Relaxed crystal structures

HfWRu (I4/mmm), relaxed in r2SCAN:
{"group": "I4/mmm", "cell": {"a": 4.527, "c": 19.372}, "sites": [["Hf", "8g", 0, 0.5, 0.0835], ["W", "4d", 0, 0.5, 0.25], ["W", "4e", 0, 0, 0.1743], ["Ru", "2a", 0, 0, 0], ["Ru", "2b", 0, 0, 0.5], ["Ru", "4e", 0, 0, 0.333]]}

HfWRu (Cmcm), relaxed in r2SCAN:
{"group": "Cmcm", "cell": {"a": 5.115, "b": 9.163, "c": 8.771}, "sites": [["Hf", "8f", 0, 0.3351, 0.0635], ["Ru", "4a", 0, 0, 0], ["Ru", "4c", 0, 0.8208, 0.25], ["W", "8g", 0.2511, 0.0805, 0.25]]}

HfWRu (P4mm), relaxed in r2SCAN:
{"group": "P4mm", "cell": {"a": 3.207, "c": 19.312}, "sites": [["Hf", "1a", 0, 0, 0], ["Ru", "1b", 0.5, 0.5, 0.0854], ["Hf", "1a", 0, 0, 0.1675], ["Ru", "1b", 0.5, 0.5, 0.2529], ["Hf", "1a", 0, 0, 0.3359], ["Ru", "1b", 0.5, 0.5, 0.4205], ["Hf", "1a", 0, 0, 0.5042], ["Ru", "1b", 0.5, 0.5, 0.5871], ["W", "1a", 0, 0, 0.671], ["W", "1b", 0.5, 0.5, 0.7472], ["W", "1a", 0, 0, 0.8319], ["W", "1b", 0.5, 0.5, 0.9088]]}

HfWRu (Pmma), relaxed in r2SCAN:
{"group": "Pmma", "cell": {"a": 4.51, "b": 3.203, "c": 13.723}, "sites": [["Hf", "2e", 0.25, 0, 0.0842], ["Ru", "2f", 0.25, 0.5, 0.9168], ["Hf", "2e", 0.25, 0, 0.7483], ["Ru", "2f", 0.25, 0.5, 0.2536], ["W", "2e", 0.25, 0, 0.4202], ["W", "2f", 0.25, 0.5, 0.5784]]}

HfWRu (Cmmm), relaxed in r2SCAN:
{"group": "Cmmm", "cell": {"a": 4.523, "b": 177.56, "c": 3.207}, "sites": [["W", "2a", 0, 0, 0], ["W", "2c", 0.5, 0, 0.5], ["W", "4i", 0, 0.4875, 0], ["W", "4j", 0, 0.0125, 0.5], ["W", "4i", 0, 0.025, 0], ["W", "4j", 0, 0.475, 0.5], ["W", "4i", 0, 0.4624, 0], ["W", "4j", 0, 0.0375, 0.5], ["W", "4i", 0, 0.0501, 0], ["W", "4j", 0, 0.45, 0.5], ["W", "4i", 0, 0.4374, 0], ["W", "4j", 0, 0.0625, 0.5], ["W", "4i", 0, 0.0751, 0], ["W", "4j", 0, 0.4252, 0.5], ["Hf", "4i", 0, 0.4119, 0], ["Ru", "4j", 0, 0.0878, 0.5], ["Hf", "4i", 0, 0.101, 0], ["Ru", "4j", 0, 0.399, 0.5], ["Hf", "4i", 0, 0.386, 0], ["Ru", "4j", 0, 0.1139, 0.5], ["Hf", "4i", 0, 0.1269, 0], ["Ru", "4j", 0, 0.3731, 0.5], ["Hf", "4i", 0, 0.3601, 0], ["Ru", "4j", 0, 0.1399, 0.5], ["Hf", "4i", 0, 0.1528, 0], ["Ru", "4j", 0, 0.3472, 0.5], ["Hf", "4i", 0, 0.3342, 0], ["Ru", "4j", 0, 0.1658, 0.5], ["Hf", "4i", 0, 0.1787, 0], ["Ru", "4j", 0, 0.3213, 0.5], ["Hf", "4i", 0, 0.3083, 0], ["Ru", "4j", 0, 0.1917, 0.5], ["Hf", "4i", 0, 0.2047, 0], ["Ru", "4j", 0, 0.2953, 0.5], ["Hf", "4i", 0, 0.2824, 0], ["Ru", "4j", 0, 0.2176, 0.5], ["Hf", "4i", 0, 0.2306, 0], ["Ru", "4j", 0, 0.2694, 0.5], ["Hf", "4i", 0, 0.2565, 0], ["Ru", "4j", 0, 0.2435, 0.5]]}

HfWRu (P3m1), relaxed in r2SCAN:
{"group": "P3m1", "cell": {"a": 4.51, "c": 11.247}, "sites": [["Hf", "1a", 0, 0, 0], ["Ru", "1b", "1/3", "2/3", 0.0829], ["Hf", "1c", "2/3", "1/3", 0.1668], ["Ru", "1a", 0, 0, 0.253], ["Hf", "1b", "1/3", "2/3", 0.3349], ["Ru", "1c", "2/3", "1/3", 0.4226], ["Hf", "1a", 0, 0, 0.5025], ["Ru", "1b", "1/3", "2/3", 0.5866], ["W", "1c", "2/3", "1/3", 0.6718], ["W", "1a", 0, 0, 0.7469], ["W", "1b", "1/3", "2/3", 0.8316], ["W", "1c", "2/3", "1/3", 0.9068]]}

HfWRu (F-43m), relaxed in r2SCAN:
{"group": "F-43m", "cell": {"a": 6.151}, "sites": [["Hf", "4a", 0, 0, 0], ["W", "4b", 0.5, 0.5, 0.5], ["Ru", "4c", 0.25, 0.25, 0.25]]}

HfWRu (I4mm), relaxed in r2SCAN:
{"group": "I4mm", "cell": {"a": 3.182, "c": 9.868}, "sites": [["Hf", "2a", 0, 0, 0], ["Ru", "2a", 0, 0, 0.6695], ["W", "2a", 0, 0, 0.3227]]}

HfWRu (P21/m), relaxed in r2SCAN:
{"group": "P2_1/m", "cell": {"a": 5.533, "b": 4.529, "c": 31.75, "beta": 94.81}, "sites": [["Hf", "2e", 0.0317, 0.25, 0.0629], ["Hf", "2e", 0.1625, 0.25, 0.314], ["Hf", "2e", 0.198, 0.25, 0.7267], ["Hf", "2e", 0.3228, 0.25, 0.979], ["Hf", "2e", 0.4505, 0.25, 0.2308], ["Hf", "2e", 0.6141, 0.25, 0.895], ["Hf", "2e", 0.7408, 0.25, 0.1469], ["Hf", "2e", 0.9053, 0.25, 0.8108], ["W", "2e", 0.075, 0.25, 0.48], ["W", "2e", 0.2812, 0.25, 0.56], ["W", "2e", 0.3718, 0.25, 0.399], ["W", "2e", 0.4887, 0.25, 0.642], ["W", "2e", 0.5738, 0.25, 0.4786], ["W", "2e", 0.7826, 0.25, 0.5613], ["W", "2e", 0.8694, 0.25, 0.3974], ["W", "2e", 0.9882, 0.25, 0.6403], ["Ru", "2e", 0.1136, 0.25, 0.8948], ["Ru", "2e", 0.2409, 0.25, 0.1473], ["Ru", "2e", 0.405, 0.25, 0.8106], ["Ru", "2e", 0.5317, 0.25, 0.0631], ["Ru", "2e", 0.6613, 0.25, 0.3163], ["Ru", "2e", 0.6926, 0.25, 0.7255], ["Ru", "2e", 0.8227, 0.25, 0.979], ["Ru", "2e", 0.9504, 0.25, 0.2312]]}
